Relaxed surfaces of K3AlIn2Te6 (I4/mcm)

Miller indices refer to the conventional cell with roughly a = 8.5 Å, c = 21.4 Å. A slab's termination, or an adsorbate's site, needn't be the most stable one. Unless it was free, the lattice is the bulk crystal's, which may come from another functional.

A (110) slab (4 Al, 8 In, 12 K and 24 Te atoms), relaxed in r2SCAN+rVV10:
48
Lattice="12.1466 0 0 -6.0733 10.8117 0 0 0 27.7066" pbc="T T F"
K 0.028 1.919 8.135
K 6.073 5.406 8.071
K -0.028 8.893 8.135
Te 3.037 0 8.623
Te 9.155 3.784 8.698
Te 2.991 7.028 8.698
Te 11.235 0.006 10.786
In 3.072 1.808 10.812
In 9.086 1.851 10.774
Te 0.992 3.713 10.84
Te 5.095 3.733 10.847
Al -3.022 5.408 10.816
Al 3.022 5.403 10.816
Te -0.992 7.099 10.84
Te 7.052 7.079 10.847
In -3.072 9.003 10.812
In 3.06 8.96 10.774
Te 0.912 10.806 10.786
Te 9.11 3.718 12.865
Te 3.037 7.094 12.865
Te 3.037 0 12.973
K 0.003 1.833 13.842
K 0 5.406 13.847
K -0.003 8.978 13.842
K 6.076 1.833 13.865
K 6.073 5.406 13.86
K 6.07 8.978 13.865
Te 9.11 0 14.734
Te 3.037 3.718 14.842
Te -3.037 7.094 14.842
Te 5.162 0.006 16.92
In 9.145 1.808 16.894
In 3.013 1.851 16.932
Te -0.978 3.733 16.859
Te 7.066 3.713 16.867
Al 3.051 5.408 16.891
Al 9.096 5.403 16.891
Te 0.978 7.079 16.859
Te 5.081 7.099 16.867
In -3.013 8.96 16.932
In 3.001 9.003 16.894
Te -5.162 10.806 16.92
Te 3.082 3.784 19.009
Te -3.082 7.028 19.009
Te 9.11 0 19.084
K 6.102 1.919 19.572
K 0 5.406 19.636
K 6.045 8.893 19.572

A (110) slab (4 Al, 8 In, 12 K and 24 Te atoms), relaxed in r2SCAN+rVV10 with the first 24 atoms held:
48
Lattice="12.1466 0 0 -6.0733 10.8117 0 0 0 27.6166" pbc="T T F"
Te 0.879 0 11.695
Te 5.195 0 11.695
In 3.037 1.823 11.695
In 9.11 1.823 11.695
Te -0.969 3.727 11.695
Te 7.042 3.727 11.695
Al -3.037 5.406 11.695
Al 3.037 5.406 11.695
Te 0.969 7.085 11.695
Te 5.105 7.085 11.695
In -3.037 8.989 11.695
In 3.037 8.989 11.695
Te 3.037 3.727 13.763
Te -3.037 7.085 13.763
Te 9.11 0 13.853
K 0 1.842 14.732
K 6.073 1.842 14.732
K 0 5.406 14.732
K 6.073 5.406 14.732
K 0 8.97 14.732
K 6.073 8.97 14.732
Te 3.037 0 15.611
Te 9.11 3.727 15.701
Te 3.037 7.085 15.701
Te 3.037 0 7.556
K 0.394 1.708 8.767
K 5.679 1.708 8.767
K -0.394 9.104 8.767
K 6.468 9.104 8.767
K 0 5.406 8.948
K 6.073 5.406 8.948
Te 9.11 0 9.432
Te 3.037 3.823 9.56
Te -3.037 6.989 9.56
In 3.037 2.22 17.291
In -3.037 8.592 17.291
Te 6.959 0 17.671
Te 11.26 0 17.671
Te 0.917 3.791 17.797
Te 5.156 3.791 17.797
Te -0.917 7.021 17.797
Te 6.991 7.021 17.797
In 9.11 1.809 17.893
Al 9.11 5.317 17.862
Al 3.037 5.495 17.862
In 3.037 9.003 17.893
Te 9.11 3.721 19.862
Te 3.037 7.091 19.862

A (100) slab (6 Al, 12 In, 18 K and 36 Te atoms), relaxed in r2SCAN+rVV10:
72
Lattice="8.5889 0 0 0 21.6234 0 0 0 27.2006" pbc="T T F"
Te 2.744 0 7.73
Te 5.845 10.812 7.73
Te 5.791 3.761 7.791
Te 2.798 7.051 7.791
Te 2.798 14.573 7.791
Te 5.791 17.862 7.791
In 4.305 1.835 9.178
Al 4.294 5.406 9.227
In 4.284 8.977 9.178
In 4.284 12.646 9.178
Al 4.294 16.218 9.227
In 4.305 19.789 9.178
K 0.007 1.84 9.431
K 0 5.406 9.367
K 8.582 8.972 9.431
K 8.582 12.652 9.431
K 0 16.218 9.367
K 0.007 19.784 9.431
Te 5.828 0 10.726
Te 2.835 3.711 10.699
Te 5.754 7.101 10.699
Te 2.761 10.812 10.726
Te 5.754 14.523 10.699
Te 2.835 17.912 10.699
Te 1.549 0 12.104
Te 7.04 10.812 12.104
Te 7.113 3.73 12.153
Te 1.476 7.082 12.153
Te 1.476 14.541 12.153
Te 7.113 17.894 12.153
In 0 1.826 13.6
K 4.294 1.838 13.6
Al 0 5.406 13.6
K 4.294 5.406 13.6
In 0 8.986 13.6
K 4.294 8.974 13.6
In 0 12.638 13.6
K 4.294 12.65 13.6
Al 0 16.218 13.6
K 4.294 16.218 13.6
In 0 19.797 13.6
K 4.294 19.785 13.6
Te 1.476 3.73 15.048
Te 7.113 7.082 15.048
Te 7.113 14.541 15.048
Te 1.476 17.894 15.048
Te 7.04 0 15.097
Te 1.549 10.812 15.097
Te 2.761 0 16.475
Te 5.754 3.711 16.502
Te 2.835 7.101 16.502
Te 5.828 10.812 16.475
Te 2.835 14.523 16.502
Te 5.754 17.912 16.502
K 8.582 1.84 17.77
K 0 5.406 17.834
K 0.007 8.972 17.77
K 0.007 12.652 17.77
K 0 16.218 17.834
K 8.582 19.784 17.77
In 4.284 1.835 18.022
Al 4.294 5.406 17.974
In 4.305 8.977 18.022
In 4.305 12.646 18.022
Al 4.294 16.218 17.974
In 4.284 19.789 18.022
Te 2.798 3.761 19.41
Te 5.791 7.051 19.41
Te 5.791 14.573 19.41
Te 2.798 17.862 19.41
Te 5.845 0 19.471
Te 2.744 10.812 19.471

A (101) slab (4 Al, 8 In, 12 K and 24 Te atoms), relaxed in r2SCAN+rVV10:
48
Lattice="8.5889 0 0 -4.2945 11.6334 0 0 0 31.4909" pbc="T T F"
Te 5.815 4.092 7.763
K 0.007 1.172 8.409
Te 2.777 7.13 8.912
Te 1.45 10.947 8.997
In 4.955 1.827 9.071
Al 4.264 5.105 9.684
K -0.01 4.959 9.8
Te 2.816 2.955 10.428
Te -2.71 10.54 10.384
In 4.191 8.364 10.987
K 0.052 8.372 11.1
Te 5.739 6.092 11.668
Te 7.159 2.373 11.769
In 0.031 0.049 12.427
K 4.336 0.074 12.442
Te 1.456 5.539 13.015
Te 2.768 9.457 13.181
K 4.292 3.445 13.709
Al 0.006 3.441 13.766
Te -1.531 9.028 14.336
Te 1.459 1.335 14.488
K 4.303 6.756 15.046
In -0.007 6.772 15.076
Te -1.473 4.458 15.725
Te 5.768 0.834 15.766
In 0.007 10.154 16.414
K 4.286 10.169 16.445
Te 2.836 3.957 17.003
Te 1.531 7.898 17.155
Al 4.289 1.851 17.725
K 0.003 1.847 17.782
Te 5.821 7.468 18.309
Te -1.456 11.386 18.476
K -0.042 5.218 19.049
In 4.264 5.243 19.064
Te 5.724 2.919 19.722
Te 2.85 10.834 19.823
K -0.052 8.554 20.391
In 4.397 8.562 20.504
Te 1.478 2.337 21.063
Te 2.71 6.385 21.107
K 4.304 0.333 21.691
Al 0.03 0.187 21.807
In -0.66 3.466 22.42
Te -1.45 5.978 22.494
Te -2.777 9.796 22.579
K 4.288 4.12 23.082
Te 7.068 1.2 23.728

A (213) slab (8 Al, 16 In, 24 K and 48 Te atoms), relaxed in r2SCAN+rVV10:
96
Lattice="12.4007 0 0 2.9744 18.9737 0 0 0 27.4615" pbc="T T F"
K 1.37 3.669 7.735
K 7.428 16.332 7.826
K 10.733 10.036 7.866
Te 8.032 4.366 8.037
Te 4.711 10.771 8.048
Te 14.224 17.113 8.113
Te 3.615 6.378 8.45
Te 6.748 0.045 8.529
In 9.394 0.121 8.5
Te 2.666 0.299 8.51
In 6.262 6.435 8.458
Te 13.065 12.743 8.462
Te 8.951 12.96 8.501
Te 12.201 6.61 8.648
Al 3.142 12.732 8.629
Te 4.644 14.761 9.243
Te 11.121 2.112 9.334
Te 7.918 8.519 9.256
K 4.801 3.048 9.478
In 9.562 6.216 9.491
K 1.723 9.398 9.477
In 6.361 12.522 9.486
K 10.978 15.702 9.512
Al 3.209 18.891 9.499
K 7.998 2.579 11.205
Al 12.653 5.841 11.169
K 4.818 8.901 11.17
In 9.527 12.167 11.17
K 14.087 15.24 11.161
In 6.324 18.501 11.151
Te 1.668 3.593 11.372
Te 7.877 16.148 11.424
Te 11.16 9.895 11.486
Te 2.739 11.885 11.938
Te 6.029 5.551 11.959
Te 3.677 18.187 12.022
Te 10.196 5.515 12.131
Te 12.183 18.162 12.114
Te 6.909 11.813 12.155
Te 4.942 1.313 12.641
Te 1.72 7.572 12.555
Te 11.185 13.865 12.668
In 3.356 5.302 12.817
Al 12.638 11.643 12.824
K 11.156 2.129 12.903
K 8.075 8.444 12.895
K 4.844 14.784 12.881
In 9.488 17.949 12.875
K 1.855 1.664 14.566
In 6.573 4.805 14.645
K 11.174 7.979 14.559
In 3.416 11.132 14.587
K 8.06 14.297 14.58
Al 12.666 17.438 14.637
Te 4.987 8.794 14.82
Te 14.12 15.216 14.793
Te 8.209 2.535 14.906
Te 12.134 4.593 15.331
Te 13.122 10.92 15.348
Te 5.995 17.268 15.306
Te 9.226 10.894 15.44
Te 3.901 4.556 15.503
Te 10.165 17.196 15.523
Te 11.17 0.212 15.975
Te 5.027 12.933 16.038
Te 8.261 6.515 16.089
K 5.111 1.206 16.291
Al 9.677 4.266 16.293
K 1.931 7.529 16.257
In 6.58 10.58 16.311
K 11.217 13.841 16.3
In 3.377 16.914 16.291
K 14.326 13.379 17.95
K 8.206 0.71 17.985
In 12.768 3.892 17.971
K 5.128 7.06 17.983
Al 9.695 10.19 17.962
In 6.543 16.559 17.975
Te 11.209 7.995 18.127
Te 2.011 1.588 18.206
Te 8.26 14.32 18.219
Te 10.129 3.498 18.813
Al 9.762 16.349 18.832
Te 3.182 10.063 18.932
In 3.668 3.672 19.003
Te 6.314 3.729 19.012
Te 7.263 9.808 18.951
In 12.936 9.987 18.961
Te 3.953 16.122 18.961
Te 12.24 16.338 18.999
Te 11.08 11.968 19.349
Te 1.898 5.741 19.425
Te 8.193 18.31 19.413
K 11.597 0.072 19.596
K 5.476 12.749 19.635
K 8.56 6.439 19.726
